Relaxed structures from a DFT study of gaseous SbCl2I; name: dichloroiodoantimony

They can include metastable forms and fragments. An ion may have rearranged or come apart. Learned potentials proposed many of the starting structures.

The neutral form of SbCl2I (2 Cl, 1 I and 1 Sb atoms, singlet), relaxed in ωB97X-D3(BJ):
4
pbc="F F F"
Sb -0.708 -0.018 -0.573
Cl 1.228 -1.131 -1.219
Cl 0.284 2.039 -0.14
I -0.804 -0.889 1.932

The cation of SbCl2I (2 Cl, 1 I and 1 Sb atoms, charge +1, doublet), relaxed in ωB97X-D3(BJ):
4
pbc="F F F"
Sb -0.715 -0.097 -0.837
Cl 1.237 -1.151 -1.301
Cl 0.182 1.787 0.243
I -0.704 -0.54 1.896

The anion of SbCl2I (2 Cl, 1 I and 1 Sb atoms, charge -1, doublet), relaxed in ωB97X-D3(BJ):
4
pbc="F F F"
Sb -0.363 0.387 0.249
Cl 1.23 -0.856 -0.98
Cl 0.006 2.401 -1.273
I -0.872 -1.932 2.004

The neutral form of SbClI (1 Cl, 1 I and 1 Sb atoms, doublet), relaxed in ωB97X-D3(BJ):
3
pbc="F F F"
Sb -0.516 0.633 -0.718
Cl -1.157 0.22 1.485
I 1.672 -0.854 -0.766

The cation of SbClI (1 Cl, 1 I and 1 Sb atoms, charge +1, singlet), relaxed in ωB97X-D3(BJ):
3
pbc="F F F"
Sb -0.482 0.6 -0.681
Cl -1.15 0.229 1.438
I 1.633 -0.829 -0.757

The anion of SbClI (1 Cl, 1 I and 1 Sb atoms, charge -1, triplet), relaxed in ωB97X-D3(BJ):
3
pbc="F F F"
Sb -0.095 0.024 0.083
Cl -2.029 0.717 1.642
I 2.124 -0.741 -1.725
